Relaxed structures from a DFT study of interstitial Cr at the 30° Shockley partial in Si (Fd-3m)

They can include metastable forms and reference structures, such as a clean host or a free molecule. Learned potentials proposed many of the starting structures, and made any amorphous part.

The defect in the dipole's cell (CrSi576, charge +1, net moment 5 μB), relaxed in r2SCAN:
577
Lattice="20.5541 -18.8822 0.9265 19.5229 18.8822 -0.7957 0 0 15.3992" pbc="T T T"
Si 11.989 9.029 -0.319
Si 27.566 9.826 -0.262
Si 16.498 5.889 -0.15
Si 25.381 6.671 -0.173
Si 25.362 9.02 -0.182
Si 14.23 9.805 -0.203
Si 14.256 12.172 -0.185
Si 16.548 3.533 -0.084
Si 23.224 3.531 -0.07
Si 23.171 5.883 -0.123
Si 18.724 6.666 -0.121
Si 18.708 9.023 -0.137
Si 20.931 9.805 -0.132
Si 20.942 12.161 -0.103
Si 16.496 12.944 -0.116
Si 23.161 12.949 -0.129
Si 23.196 15.305 -0.063
Si 21.016 2.741 -0.045
Si 16.572 15.307 -0.037
Si 18.811 16.111 -0.014
Si 12.378 -0.41 0.142
Si 18.911 -0.397 0.083
Si 14.55 0.39 0.069
Si 21.115 0.388 0.063
Si 12.421 -2.777 0.267
Si 25.752 -2.744 0.252
Si 28.077 -6.664 0.402
Si 10.288 -6.034 0.437
Si 10.284 -3.726 0.438
Si 30.281 -3.461 0.434
Si 30.314 -5.848 0.501
Si 8.048 -6.725 0.558
Si 5.879 -2.772 0.673
Si 32.545 -2.734 0.824
Si 5.953 -0.391 0.85
Si 3.789 0.412 0.942
Cr 34.926 -1.571 1.038
Si 39.559 -0.407 1.066
Si 37.37 0.404 1.119
Si 4.065 2.767 1.164
Si 6.333 3.532 1.244
Si 32.714 -0.334 1.252
Si 6.375 5.897 1.32
Si 33.113 3.613 1.438
Si 33.133 5.952 1.482
Si 8.625 6.649 1.519
Si 28.698 6.719 1.611
Si 28.687 9.057 1.634
Si 10.873 9.84 1.579
Si 9.185 -0.624 1.718
Si 10.948 2.695 1.681
Si 30.9 2.895 1.657
Si 13.134 5.881 1.681
Si 26.503 5.898 1.74
Si 15.356 9.03 1.737
Si 13.172 3.517 1.763
Si 26.545 3.545 1.791
Si 19.842 5.881 1.812
Si 15.365 6.668 1.759
Si 22.059 6.663 1.803
Si 22.038 9.016 1.79
Si 17.589 9.808 1.784
Si 24.254 9.799 1.752
Si 24.256 12.148 1.777
Si 17.611 12.169 1.813
Si 19.84 12.951 1.831
Si 28.808 -0.379 1.946
Si 24.475 0.392 1.941
Si 17.677 2.745 1.864
Si 24.347 2.746 1.855
Si 19.895 3.526 1.869
Si 19.893 15.307 1.904
Si 22.117 16.108 1.885
Si 15.594 -0.399 2.043
Si 22.269 -0.4 1.978
Si 11.245 0.369 2.038
Si 17.799 0.392 2.005
Si 17.967 -16.105 2.1
Si 20.195 -15.316 2.08
Si 20.174 -3.534 2.114
Si 15.723 -2.752 2.13
Si 22.391 -2.752 2.119
Si 20.24 -12.958 2.152
Si 15.822 -12.155 2.205
Si 22.47 -12.176 2.168
Si 15.821 -9.806 2.231
Si 22.484 -9.816 2.198
Si 18.037 -9.024 2.194
Si 24.717 -9.039 2.245
Si 18.013 -6.671 2.181
Si 24.704 -6.677 2.223
Si 13.569 -5.904 2.244
Si 20.23 -5.888 2.171
Si 13.525 -3.551 2.194
Si 26.892 -3.527 2.22
Si 26.935 -5.89 2.301
Si 9.17 -2.883 2.33
Si 29.116 -2.703 2.306
Si 30.839 0.649 2.308
Si 29.197 -9.85 2.402
Si 11.387 -9.064 2.35
Si 11.375 -6.726 2.373
Si 31.444 -6.658 2.463
Si 6.943 -5.956 2.502
Si 6.962 -3.617 2.548
Si 33.697 -5.91 2.654
Si 33.738 -3.542 2.747
Si 7.257 0.367 2.699
Si 36.067 -2.829 2.896
Si 2.719 -0.405 2.86
Si 0.529 0.404 2.913
Si 36.304 -0.412 3.063
Si 34.109 0.383 3.121
Si 7.477 2.708 3.152
Si 34.202 2.769 3.308
Si 32.026 6.719 3.427
Si 9.747 3.435 3.538
Si 9.751 5.826 3.478
Si 29.785 6.033 3.549
Si 11.99 9.031 3.533
Si 29.785 3.726 3.554
Si 11.986 6.649 3.578
Si 14.228 9.814 3.649
Si 27.581 9.811 3.587
Si 14.316 2.737 3.729
Si 27.648 2.772 3.718
Si 16.493 5.884 3.701
Si 23.181 5.882 3.725
Si 18.719 6.665 3.728
Si 25.391 6.675 3.674
Si 18.707 9.022 3.712
Si 25.368 9.024 3.667
Si 20.931 9.806 3.717
Si 14.249 12.185 3.675
Si 20.948 12.163 3.745
Si 16.499 12.933 3.748
Si 23.17 12.95 3.718
Si 27.686 0.404 3.849
Si 21.024 2.742 3.803
Si 16.541 3.527 3.768
Si 23.232 3.529 3.778
Si 23.218 15.308 3.782
Si 18.813 16.11 3.85
Si 18.953 -0.394 3.921
Si 25.516 -0.398 3.917
Si 21.157 0.39 3.9
Si 16.59 15.286 3.89
Si 21.278 -16.111 3.998
Si 16.884 -15.309 4.048
Si 23.521 -15.318 4.023
Si 19.053 -2.748 4.028
Si 12.224 -0.428 4.048
Si 14.437 0.387 3.95
Si 16.917 -12.952 4.113
Si 23.575 -12.959 4.096
Si 19.137 -12.169 4.086
Si 19.143 -9.812 4.115
Si 21.367 -9.031 4.119
Si 21.346 -6.675 4.104
Si 16.901 -5.89 4.107
Si 23.572 -5.897 4.133
Si 16.846 -3.538 4.054
Si 23.519 -3.541 4.067
Si 12.414 -2.773 4.125
Si 25.738 -2.745 4.108
Si 25.817 -12.185 4.162
Si 12.508 -9.831 4.246
Si 25.841 -9.818 4.183
Si 14.712 -9.027 4.166
Si 14.691 -6.678 4.157
Si 28.081 -9.039 4.3
Si 28.087 -6.66 4.252
Si 10.244 -5.914 4.294
Si 10.225 -3.553 4.302
Si 30.338 -3.454 4.288
Si 8.046 -6.725 4.409
Si 30.326 -5.841 4.35
Si 5.92 -2.791 4.515
Si 6.133 -0.429 4.637
Si 32.621 -2.73 4.664
Si 3.926 0.394 4.745
Si 30.925 0.619 4.75
Si 32.979 -0.403 5.025
Si 39.498 -0.404 4.958
Si 37.31 0.412 5.045
Si 4.084 2.758 5.003
Si 6.347 3.522 5.078
Si 6.384 5.89 5.161
Si 33.132 3.614 5.257
Si 33.14 5.952 5.326
Si 30.929 2.875 5.384
Si 8.63 6.647 5.364
Si 10.872 9.842 5.43
Si 10.921 2.681 5.546
Si 13.125 5.87 5.534
Si 28.693 6.726 5.512
Si 28.686 9.062 5.508
Si 13.157 3.502 5.617
Si 26.537 3.549 5.643
Si 26.498 5.901 5.597
Si 15.359 6.661 5.609
Si 22.061 6.663 5.648
Si 15.354 9.024 5.585
Si 22.038 9.015 5.638
Si 17.59 9.797 5.636
Si 24.253 9.797 5.602
Si 24.251 12.145 5.631
Si 28.975 -0.359 5.702
Si 17.682 2.746 5.71
Si 24.341 2.746 5.713
Si 19.898 3.528 5.716
Si 19.844 5.882 5.659
Si 17.618 12.154 5.668
Si 19.845 12.948 5.679
Si 22.133 16.108 5.729
Si 15.63 -0.399 5.848
Si 17.825 0.394 5.826
Si 24.437 0.393 5.837
Si 19.908 15.306 5.755
Si 20.187 -15.313 5.937
Si 22.242 -0.401 5.858
Si 17.957 -16.102 5.961
Si 20.236 -12.955 6.005
Si 22.466 -12.17 6.021
Si 22.485 -9.811 6.048
Si 18.037 -9.023 6.045
Si 18.011 -6.67 6.035
Si 20.228 -5.889 6.023
Si 13.532 -3.555 6.042
Si 20.171 -3.535 5.967
Si 15.729 -2.753 5.971
Si 22.386 -2.753 5.973
Si 11.088 0.349 5.988
Si 15.825 -12.151 6.052
Si 15.822 -9.803 6.081
Si 24.719 -9.032 6.096
Si 24.711 -6.669 6.072
Si 13.575 -5.907 6.087
Si 26.945 -5.878 6.147
Si 26.912 -3.511 6.065
Si 29.149 -2.691 6.137
Si 11.387 -9.066 6.176
Si 11.378 -6.73 6.174
Si 29.199 -9.852 6.251
Si 31.441 -6.657 6.317
Si 9.144 -2.873 6.307
Si 6.937 -5.959 6.357
Si 6.944 -3.622 6.427
Si 33.687 -5.9 6.521
Si 33.728 -3.533 6.605
Si 35.987 -2.762 6.699
Si 2.782 -0.404 6.657
Si 0.59 0.403 6.723
Si 7.092 0.396 6.652
Si 36.149 -0.399 6.938
Si 9.142 -0.621 6.962
Si 33.944 0.425 7.039
Si 7.448 2.725 7.022
Si 34.158 2.786 7.168
Si 9.744 5.831 7.332
Si 32.029 6.718 7.274
Si 9.732 3.443 7.394
Si 29.846 3.552 7.388
Si 29.829 5.911 7.391
Si 11.982 6.649 7.429
Si 11.99 9.029 7.381
Si 27.566 9.826 7.438
Si 16.498 5.889 7.549
Si 25.381 6.671 7.527
Si 25.362 9.02 7.518
Si 14.231 9.808 7.497
Si 14.258 12.175 7.518
Si 27.841 0.422 7.64
Si 14.329 2.737 7.575
Si 27.657 2.768 7.56
Si 16.548 3.533 7.616
Si 23.224 3.531 7.63
Si 23.171 5.883 7.577
Si 18.725 6.664 7.579
Si 18.709 9.019 7.564
Si 20.932 9.804 7.568
Si 20.944 12.16 7.597
Si 16.5 12.948 7.586
Si 23.162 12.948 7.571
Si 23.201 15.304 7.638
Si 25.63 -0.395 7.734
Si 21.016 2.742 7.655
Si 16.566 15.306 7.666
Si 18.806 16.107 7.686
Si 21.292 -16.112 7.841
Si 12.378 -0.41 7.841
Si 18.91 -0.396 7.783
Si 14.55 0.39 7.768
Si 21.115 0.388 7.763
Si 16.859 -15.31 7.903
Si 23.532 -15.32 7.863
Si 23.581 -12.961 7.94
Si 19.131 -12.17 7.938
Si 16.837 -3.536 7.906
Si 23.527 -3.534 7.914
Si 19.045 -2.749 7.88
Si 16.908 -12.953 7.965
Si 25.823 -12.191 8.006
Si 19.144 -9.813 7.965
Si 25.843 -9.822 8.031
Si 14.706 -9.03 8.016
Si 21.368 -9.03 7.97
Si 14.681 -6.681 8.01
Si 21.352 -6.672 7.953
Si 16.891 -5.889 7.958
Si 23.578 -5.892 7.981
Si 12.421 -2.778 7.967
Si 25.753 -2.744 7.952
Si 12.493 -9.817 8.096
Si 28.081 -9.04 8.148
Si 28.084 -6.659 8.102
Si 10.288 -6.035 8.137
Si 10.284 -3.726 8.138
Si 30.324 -3.444 8.144
Si 30.319 -5.836 8.203
Si 8.048 -6.725 8.258
Si 5.882 -2.772 8.373
Si 32.594 -2.715 8.527
Si 5.954 -0.391 8.549
Si 3.791 0.412 8.64
Si 39.555 -0.407 8.766
Si 37.368 0.404 8.813
Si 4.066 2.767 8.863
Si 6.334 3.532 8.944
Si 32.813 -0.373 8.975
Si 6.376 5.896 9.019
Si 33.112 3.612 9.134
Si 33.133 5.951 9.181
Si 8.625 6.649 9.218
Si 28.698 6.72 9.313
Si 28.687 9.058 9.334
Si 10.873 9.84 9.278
Si 9.186 -0.624 9.418
Si 10.948 2.695 9.381
Si 30.904 2.878 9.356
Si 13.134 5.88 9.38
Si 26.504 5.898 9.44
Si 15.356 9.029 9.436
Si 13.172 3.517 9.462
Si 26.545 3.545 9.491
Si 19.842 5.88 9.513
Si 15.365 6.667 9.459
Si 22.059 6.663 9.503
Si 22.039 9.016 9.49
Si 17.59 9.805 9.484
Si 24.254 9.799 9.453
Si 24.256 12.147 9.478
Si 17.611 12.163 9.51
Si 19.84 12.95 9.53
Si 28.825 -0.376 9.646
Si 24.474 0.392 9.641
Si 17.677 2.745 9.564
Si 24.347 2.746 9.554
Si 19.895 3.526 9.57
Si 19.895 15.307 9.599
Si 22.119 16.107 9.585
Si 15.594 -0.399 9.743
Si 22.269 -0.399 9.678
Si 11.245 0.369 9.738
Si 17.799 0.392 9.705
Si 17.967 -16.11 9.795
Si 20.192 -15.315 9.778
Si 20.174 -3.534 9.813
Si 15.723 -2.752 9.829
Si 22.391 -2.751 9.818
Si 20.24 -12.958 9.851
Si 15.82 -12.152 9.905
Si 22.47 -12.175 9.868
Si 15.82 -9.804 9.93
Si 22.484 -9.816 9.897
Si 18.036 -9.023 9.893
Si 24.717 -9.038 9.944
Si 18.013 -6.671 9.88
Si 24.704 -6.677 9.922
Si 13.569 -5.904 9.944
Si 20.23 -5.888 9.87
Si 13.525 -3.551 9.894
Si 26.896 -3.526 9.918
Si 26.935 -5.889 9.999
Si 9.171 -2.883 10.03
Si 29.119 -2.702 9.997
Si 30.885 0.617 9.96
Si 29.197 -9.851 10.101
Si 11.387 -9.065 10.051
Si 11.375 -6.727 10.073
Si 31.446 -6.66 10.16
Si 6.943 -5.956 10.202
Si 6.963 -3.617 10.249
Si 33.696 -5.908 10.357
Si 33.741 -3.545 10.432
Si 7.257 0.367 10.398
Si 36.008 -2.774 10.513
Si 2.723 -0.406 10.558
Si 0.535 0.403 10.605
Si 36.283 -0.42 10.717
Si 34.123 0.39 10.817
Si 7.477 2.708 10.852
Si 34.199 2.768 11.008
Si 32.027 6.716 11.127
Si 9.747 3.434 11.237
Si 29.79 3.719 11.247
Si 9.751 5.826 11.177
Si 29.786 6.027 11.247
Si 11.99 9.03 11.231
Si 11.986 6.649 11.278
Si 14.229 9.811 11.349
Si 27.581 9.811 11.287
Si 14.316 2.737 11.429
Si 27.651 2.771 11.417
Si 16.493 5.884 11.4
Si 23.181 5.882 11.425
Si 18.719 6.664 11.429
Si 25.392 6.675 11.373
Si 18.707 9.022 11.412
Si 25.368 9.024 11.367
Si 20.931 9.806 11.417
Si 14.25 12.181 11.37
Si 20.948 12.163 11.444
Si 16.496 12.942 11.439
Si 23.169 12.95 11.418
Si 27.691 0.404 11.541
Si 21.024 2.742 11.503
Si 16.541 3.526 11.468
Si 23.232 3.529 11.477
Si 16.57 15.3 11.49
Si 23.218 15.308 11.482
Si 18.802 16.107 11.539
Si 18.953 -0.394 11.62
Si 25.519 -0.397 11.614
Si 14.437 0.387 11.65
Si 21.157 0.39 11.6
Si 21.279 -16.111 11.694
Si 16.881 -15.306 11.74
Si 23.521 -15.318 11.721
Si 19.053 -2.748 11.728
Si 12.224 -0.428 11.748
Si 16.917 -12.95 11.81
Si 23.575 -12.959 11.795
Si 19.137 -12.168 11.784
Si 19.144 -9.812 11.814
Si 21.367 -9.031 11.818
Si 21.346 -6.675 11.804
Si 16.901 -5.89 11.806
Si 23.572 -5.896 11.831
Si 16.846 -3.538 11.754
Si 23.518 -3.541 11.765
Si 12.415 -2.774 11.825
Si 25.736 -2.745 11.803
Si 25.818 -12.186 11.861
Si 12.508 -9.834 11.947
Si 25.84 -9.818 11.883
Si 14.712 -9.027 11.866
Si 14.691 -6.678 11.857
Si 28.086 -6.66 11.95
Si 28.081 -9.04 11.998
Si 10.245 -5.914 11.994
Si 30.325 -5.842 12.045
Si 10.225 -3.554 12.002
Si 30.334 -3.455 11.981
Si 8.046 -6.725 12.11
Si 5.92 -2.791 12.216
Si 32.618 -2.736 12.347
Si 6.133 -0.429 12.338
Si 3.927 0.394 12.445
Si 30.929 0.613 12.417
Si 32.98 -0.409 12.706
Si 39.511 -0.409 12.652
Si 37.329 0.42 12.666
Si 4.085 2.758 12.702
Si 6.347 3.522 12.777
Si 6.384 5.89 12.86
Si 33.132 3.61 12.956
Si 33.14 5.949 13.027
Si 30.931 2.864 13.077
Si 8.63 6.647 13.063
Si 10.872 9.841 13.128
Si 10.921 2.682 13.246
Si 13.125 5.87 13.234
Si 28.695 6.724 13.209
Si 28.687 9.06 13.208
Si 13.157 3.502 13.317
Si 26.538 3.549 13.34
Si 26.498 5.901 13.297
Si 15.359 6.66 13.309
Si 22.061 6.663 13.348
Si 15.354 9.023 13.284
Si 22.038 9.015 13.337
Si 17.588 9.802 13.334
Si 24.253 9.797 13.302
Si 24.251 12.145 13.331
Si 28.982 -0.355 13.393
Si 17.682 2.746 13.41
Si 24.342 2.746 13.412
Si 19.898 3.528 13.416
Si 19.844 5.882 13.359
Si 17.614 12.162 13.359
Si 19.844 12.949 13.377
Si 19.9 15.306 13.446
Si 22.127 16.108 13.426
Si 15.63 -0.399 13.547
Si 17.825 0.394 13.525
Si 24.438 0.393 13.535
Si 17.959 -16.097 13.65
Si 20.19 -15.311 13.634
Si 22.243 -0.401 13.557
Si 20.237 -12.954 13.703
Si 22.467 -12.17 13.72
Si 22.484 -9.811 13.747
Si 18.037 -9.023 13.745
Si 18.011 -6.671 13.734
Si 20.228 -5.889 13.723
Si 13.532 -3.555 13.742
Si 20.171 -3.535 13.666
Si 15.729 -2.753 13.671
Si 22.387 -2.753 13.672
Si 11.088 0.35 13.688
Si 15.825 -12.153 13.75
Si 15.822 -9.804 13.781
Si 24.718 -9.033 13.795
Si 24.709 -6.67 13.771
Si 13.575 -5.907 13.787
Si 26.943 -5.88 13.844
Si 26.904 -3.513 13.761
Si 29.137 -2.689 13.821
Si 29.198 -9.852 13.95
Si 11.387 -9.067 13.876
Si 11.379 -6.73 13.874
Si 31.439 -6.658 14.012
Si 9.144 -2.873 14.007
Si 6.937 -5.959 14.057
Si 6.944 -3.622 14.127
Si 33.688 -5.906 14.218
Si 33.72 -3.533 14.29
Si 36.011 -2.78 14.341
Si 2.781 -0.404 14.357
Si 0.59 0.404 14.421
Si 7.091 0.396 14.352
Si 36.191 -0.356 14.572
Si 9.141 -0.62 14.662
Si 33.925 0.427 14.718
Si 7.448 2.726 14.722
Si 34.161 2.79 14.873
Si 9.743 5.831 15.031
Si 32.028 6.718 14.973
Si 9.732 3.443 15.093
Si 29.845 3.548 15.079
Si 29.829 5.909 15.089
Si 11.982 6.649 15.129
Si 27.842 0.423 15.331
Si 14.329 2.737 15.275
Si 27.655 2.768 15.259
Si 25.63 -0.395 15.432
Si 21.292 -16.111 15.539
Si 16.865 -15.316 15.6
Si 23.532 -15.321 15.562
Si 23.58 -12.962 15.639
Si 19.132 -12.171 15.637
Si 16.838 -3.536 15.606
Si 23.526 -3.535 15.614
Si 19.045 -2.749 15.58
Si 16.909 -12.956 15.663
Si 25.823 -12.193 15.706
Si 19.144 -9.814 15.665
Si 25.841 -9.824 15.73
Si 14.706 -9.031 15.716
Si 21.368 -9.03 15.67
Si 14.681 -6.681 15.71
Si 21.351 -6.673 15.653
Si 16.891 -5.89 15.658
Si 23.578 -5.892 15.68
Si 12.493 -9.818 15.796
Si 28.079 -9.043 15.847
